Relaxed structures from a DFT study of HfF4 adsorbed on Co(0001), with a full layer of H in fcc hollows

They can include metastable forms and reference structures, such as a clean host or a free molecule. Learned potentials proposed many of the starting structures, and made any amorphous part.

A slab (Co64F4H16Hf, net moment 115.7 μB), relaxed in r2SCAN+rVV10 with the first 32 atoms held:
85
Lattice="9.8533 0 0 -4.9267 8.5332 0 0 0 28" pbc="T T F"
Co 0 1.422 5
Co 2.463 1.422 5
Co 4.927 1.422 5
Co 7.39 1.422 5
Co -1.232 3.555 5
Co 1.232 3.555 5
Co 3.695 3.555 5
Co 6.158 3.555 5
Co -2.463 5.689 5
Co 0 5.689 5
Co 2.463 5.689 5
Co 4.927 5.689 5
Co -3.695 7.822 5
Co -1.232 7.822 5
Co 1.232 7.822 5
Co 3.695 7.822 5
Co 1.232 0.711 7.001
Co 3.695 0.711 7.001
Co 6.158 0.711 7.001
Co 8.622 0.711 7.001
Co 0 2.844 7.001
Co 2.463 2.844 7.001
Co 4.927 2.844 7.001
Co 7.39 2.844 7.001
Co -1.232 4.978 7.001
Co 1.232 4.978 7.001
Co 3.695 4.978 7.001
Co 6.158 4.978 7.001
Co -2.463 7.111 7.001
Co 0 7.111 7.001
Co 2.463 7.111 7.001
Co 4.927 7.111 7.001
Co -1.254 3.568 9.048
Co 3.669 3.568 9.048
Co -3.719 7.839 9.048
Co -0.025 1.435 9.053
Co 2.44 1.435 9.053
Co 4.903 1.437 9.053
Co 7.365 1.437 9.053
Co 1.208 3.571 9.053
Co 6.135 3.571 9.053
Co -2.489 5.703 9.054
Co -0.025 5.702 9.053
Co 2.44 5.704 9.053
Co 4.902 5.702 9.053
Co -1.256 7.835 9.053
Co 1.207 7.836 9.053
Co 3.671 7.835 9.053
Co 3.681 0.718 11.012
Co 6.136 0.727 11.047
Co 8.589 0.718 11.014
Co -0.005 2.845 11.046
Co 4.914 2.861 11.031
Co 7.358 2.861 11.036
Co -1.264 4.998 11.033
Co 1.212 5.002 11.014
Co 3.676 4.992 11.034
Co 6.135 4.992 11.035
Co -2.485 7.117 11.035
Co -0.026 7.122 11.046
Co 2.439 7.125 11.04
Co 4.906 7.116 11.03
Co 1.208 0.747 11.052
Co 2.419 2.851 11.053
H 2.43 0.002 11.935
H 9.842 0 11.93
H 3.68 2.16 11.924
H 8.596 2.159 11.934
H -0.035 4.279 11.923
H 2.456 4.274 11.945
H 4.915 0.006 11.963
H 7.364 0.008 11.965
H 6.138 2.14 11.977
H 4.906 4.28 11.962
H 7.37 4.277 11.964
H -1.248 6.413 11.977
H 1.211 6.418 11.962
H 3.672 6.413 11.961
H 6.138 6.411 11.964
H 1.214 2.143 12.068
F -0.295 1.082 14.305
F 2.881 1.34 14.303
F 1.068 3.962 14.309
Hf 1.219 2.127 14.767
F 1.221 2.123 16.646

A slab (Co64F4H16Hf, net moment 98.7 μB), relaxed in rev-vdW-DF2 with the first 32 atoms held:
85
Lattice="9.8918 0 0 -4.9459 8.5665 0 0 0 28.1092" pbc="T T F"
Co 0 1.428 5.019
Co 2.473 1.428 5.019
Co 4.946 1.428 5.019
Co 7.419 1.428 5.019
Co -1.237 3.569 5.019
Co 1.237 3.569 5.019
Co 3.709 3.569 5.019
Co 6.182 3.569 5.019
Co -2.473 5.711 5.019
Co 0 5.711 5.019
Co 2.473 5.711 5.019
Co 4.946 5.711 5.019
Co -3.709 7.853 5.019
Co -1.237 7.853 5.019
Co 1.237 7.853 5.019
Co 3.709 7.853 5.019
Co 1.237 0.714 7.028
Co 3.709 0.714 7.028
Co 6.182 0.714 7.028
Co 8.656 0.714 7.028
Co 0 2.855 7.028
Co 2.473 2.855 7.028
Co 4.946 2.855 7.028
Co 7.419 2.855 7.028
Co -1.237 4.997 7.028
Co 1.237 4.997 7.028
Co 3.709 4.997 7.028
Co 6.182 4.997 7.028
Co -2.473 7.139 7.028
Co 0 7.139 7.028
Co 2.473 7.139 7.028
Co 4.946 7.139 7.028
Co -0.001 1.429 9.048
Co 2.471 1.428 9.048
Co 4.945 1.429 9.048
Co 7.418 1.428 9.048
Co -1.238 3.57 9.047
Co 1.235 3.57 9.047
Co 3.708 3.57 9.048
Co 6.181 3.57 9.048
Co -2.475 5.711 9.048
Co -0.001 5.712 9.047
Co 2.472 5.711 9.048
Co 4.945 5.712 9.048
Co -3.711 7.854 9.047
Co -1.237 7.853 9.047
Co 1.235 7.853 9.047
Co 3.708 7.854 9.047
Co 1.234 0.715 11.03
Co 3.707 0.713 11.027
Co 6.181 0.713 11.027
Co 8.653 0.715 11.031
Co -0.002 2.857 11.031
Co 2.47 2.856 11.028
Co 4.944 2.857 11.03
Co 7.418 2.856 11.028
Co -1.237 4.999 11.027
Co 1.232 4.999 11.027
Co 3.707 4.998 11.03
Co 6.18 4.998 11.03
Co -2.473 7.141 11.027
Co -0.002 7.14 11.032
Co 2.469 7.141 11.027
Co 4.944 7.141 11.028
H 3.701 2.141 11.946
H 6.18 2.141 11.946
H -2.474 4.285 11.946
H 2.463 4.285 11.946
H -3.713 6.433 11.946
H 3.703 6.432 11.946
H 2.468 0.003 11.952
H 4.941 0.005 11.952
H 7.413 0.003 11.953
H 9.886 0.001 11.953
H 1.233 2.146 11.953
H 8.649 2.145 11.953
H -0.005 4.287 11.952
H 4.941 4.286 11.96
H -1.243 6.427 11.952
H 1.233 6.427 11.952
F 4.942 2.472 14.492
F 3.36 5.199 14.489
F 6.512 5.205 14.492
Hf 4.938 4.293 15.047
F 4.936 4.294 16.941

A slab (Co64F4H16Hf, net moment 100.6 μB), relaxed in vdW-DF2 with the first 32 atoms held:
85
Lattice="10.2031 0 0 -5.1016 8.8362 0 0 0 28.994" pbc="T T F"
Co 0 1.472 5.178
Co 2.55 1.472 5.178
Co 5.102 1.472 5.178
Co 7.652 1.472 5.178
Co -1.276 3.681 5.178
Co 1.276 3.681 5.178
Co 3.826 3.681 5.178
Co 6.377 3.681 5.178
Co -2.55 5.891 5.178
Co 0 5.891 5.178
Co 2.55 5.891 5.178
Co 5.102 5.891 5.178
Co -3.826 8.1 5.178
Co -1.276 8.1 5.178
Co 1.276 8.1 5.178
Co 3.826 8.1 5.178
Co 1.276 0.736 7.25
Co 3.826 0.736 7.25
Co 6.377 0.736 7.25
Co 8.928 0.736 7.25
Co 0 2.945 7.25
Co 2.55 2.945 7.25
Co 5.102 2.945 7.25
Co 7.652 2.945 7.25
Co -1.276 5.155 7.25
Co 1.276 5.155 7.25
Co 3.826 5.155 7.25
Co 6.377 5.155 7.25
Co -2.55 7.363 7.25
Co 0 7.363 7.25
Co 2.55 7.363 7.25
Co 5.102 7.363 7.25
Co -0.003 1.474 9.333
Co 2.548 1.474 9.332
Co 5.099 1.475 9.333
Co 7.65 1.474 9.332
Co -1.278 3.683 9.332
Co 1.272 3.683 9.332
Co 3.823 3.683 9.332
Co 6.374 3.683 9.332
Co -2.554 5.892 9.333
Co -0.003 5.893 9.332
Co 2.549 5.892 9.333
Co 5.099 5.892 9.332
Co -3.829 8.102 9.332
Co -1.278 8.101 9.332
Co 1.272 8.101 9.332
Co 3.823 8.102 9.332
Co 1.271 0.739 11.38
Co 3.821 0.737 11.377
Co 6.373 0.736 11.377
Co 8.923 0.739 11.381
Co -0.005 2.948 11.38
Co 2.545 2.947 11.376
Co 5.097 2.949 11.379
Co 7.65 2.947 11.376
Co -1.277 5.158 11.377
Co 1.269 5.158 11.377
Co 3.823 5.156 11.379
Co 6.371 5.156 11.379
Co -2.553 7.367 11.377
Co -0.004 7.366 11.382
Co 2.545 7.367 11.378
Co 5.097 7.368 11.376
H 2.542 0.005 12.271
H 5.093 0.006 12.271
H 7.644 0.005 12.272
H 10.195 0.003 12.272
H 1.268 2.215 12.272
H 3.815 2.212 12.264
H 6.372 2.212 12.261
H 8.918 2.214 12.273
H -0.008 4.422 12.272
H 2.539 4.421 12.262
H 5.095 4.422 12.292
H 7.647 4.421 12.262
H -1.285 6.631 12.271
H 1.268 6.631 12.271
H 3.818 6.635 12.263
H 6.369 6.636 12.262
F 5.162 2.558 14.879
F 3.514 5.296 14.882
F 6.71 5.353 14.879
Hf 5.129 4.402 15.452
F 5.131 4.401 17.376
